Relaxed structures: Ge/Si0.0625Ge0.875Sn0.0625 on Si0.03Ge0.97(001)

Each layer is strained to the substrate's lattice, and an alloy is one quasirandom cell.

Bulk Si0.0625Ge0.875Sn0.0625, strained in its (001) plane (28 Ge, 2 Si and 2 Sn atoms), relaxed in r2SCAN+rVV10:
32
Lattice="7.9818 0 0 0 7.9818 0 0 0 11.4564" pbc="T T T"
Ge 4.084 4.007 0.668
Ge 7.886 4.007 0.667
Si 4.005 7.972 0.748
Ge 7.97 7.97 0.749
Ge 5.959 7.964 2.148
Ge 2.025 0.026 2.157
Sn 1.994 3.964 2.17
Ge 5.985 4.008 2.163
Ge 5.983 1.989 3.571
Ge 5.983 5.991 3.572
Ge 2 6.075 3.648
Si 2 1.901 3.652
Ge 0.012 1.972 5.007
Ge 3.98 1.976 5.012
Ge 4.023 6.001 5.012
Ge 7.952 6.006 5.006
Ge 4.003 4.001 6.414
Ge 7.97 4.001 6.415
Ge 4.02 7.969 6.438
Ge 7.953 7.969 6.439
Ge 2 4.077 7.804
Ge 1.996 7.9 7.799
Ge 5.986 0.003 7.874
Ge 5.981 3.986 7.878
Sn 2.001 1.994 9.316
Ge 5.98 1.974 9.301
Ge 2 5.993 9.304
Ge 5.981 6.007 9.292
Ge 4.003 6.032 10.743
Ge 7.969 6.006 10.718
Ge 4.09 1.952 10.82
Ge 7.881 1.98 10.795

A superlattice of the two layers (89 Ge, 4 Si and 3 Sn atoms), relaxed in r2SCAN:
96
Lattice="7.9818 0 0 0 7.9818 0 0 0 34.1516" pbc="T T T"
Ge 4.009 0.007 0.726
Ge 7.964 0.007 0.724
Ge 0.01 3.977 0.665
Ge 3.982 3.977 0.682
Ge 1.995 0.002 2.118
Ge 5.987 0.007 2.147
Ge 1.992 3.983 2.105
Ge 5.991 3.978 2.088
Ge 1.994 1.996 3.533
Ge 5.988 2.006 3.542
Ge 1.994 5.981 3.524
Ge 5.988 5.971 3.522
Ge 3.989 1.999 4.949
Ge 0 5.98 4.942
Ge 3.992 5.979 4.94
Ge 0.002 1.999 4.951
Ge 0.001 3.992 6.364
Ge 3.99 3.992 6.364
Ge 3.993 7.979 6.357
Ge 7.981 7.979 6.358
Ge 1.996 3.992 7.775
Ge 5.987 3.991 7.778
Ge 1.995 7.98 7.775
Ge 5.987 7.981 7.778
Ge 1.995 1.999 9.19
Ge 5.987 1.997 9.195
Ge 1.995 5.982 9.19
Ge 5.987 5.984 9.196
Ge 0.003 2.003 10.612
Ge 3.988 2.001 10.608
Ge 0.004 5.981 10.611
Ge 3.988 5.983 10.606
Ge 0.01 -0.001 12.013
Ge 3.981 -0.001 12.01
Ge 0 3.994 12.045
Ge 3.991 3.994 12.032
Ge 1.997 0.001 13.443
Ge 5.985 7.98 13.398
Ge 2.003 3.994 13.461
Ge 5.979 3.996 13.461
Ge 5.98 1.963 14.832
Ge 5.979 6.023 14.849
Ge 2.002 1.99 14.867
Ge 2.002 5.997 14.875
Ge 4.007 1.949 16.278
Ge 7.966 1.976 16.25
Ge 4.003 6.04 16.296
Ge 7.97 6.013 16.268
Ge 4.068 3.986 17.625
Ge 7.903 3.986 17.622
Ge 0.009 0.014 17.716
Si 3.985 0.014 17.715
Ge 2.026 0.031 19.142
Ge 5.959 0.014 19.092
Ge 5.986 3.981 19.102
Sn 1.994 3.964 19.15
Ge 5.982 1.992 20.543
Ge 5.982 5.992 20.495
Si 2 1.903 20.632
Ge 2 6.077 20.623
Ge 0.01 1.973 21.978
Ge 3.981 1.978 21.984
Ge 4.033 6.002 21.966
Ge 7.94 6.007 21.96
Ge 4.007 4.006 23.378
Ge 7.966 4.005 23.378
Ge 4.023 7.966 23.402
Ge 7.949 7.966 23.403
Ge 5.985 0.003 24.843
Ge 5.981 3.987 24.845
Ge 2 4.08 24.765
Ge 1.995 7.898 24.761
Sn 2 1.995 26.281
Ge 5.979 1.975 26.269
Ge 2 5.993 26.268
Ge 5.981 6.006 26.258
Ge 4.003 6.03 27.707
Ge 7.969 6.004 27.683
Ge 4.092 1.953 27.791
Ge 7.879 1.981 27.765
Ge 4.087 4.01 29.095
Ge 7.882 4.011 29.094
Si 4.008 7.967 29.169
Ge 7.967 7.967 29.171
Ge 2.026 0.022 30.57
Sn 1.994 3.964 30.594
Ge 5.984 4.017 30.597
Ge 5.957 7.953 30.575
Ge 5.98 1.985 31.98
Ge 5.981 5.993 32.03
Si 2.002 1.892 32.063
Ge 2.002 6.079 32.067
Ge 0.011 1.962 33.406
Ge 3.981 1.97 33.419
Ge 7.974 6.012 33.45
Ge 3.999 6.004 33.462
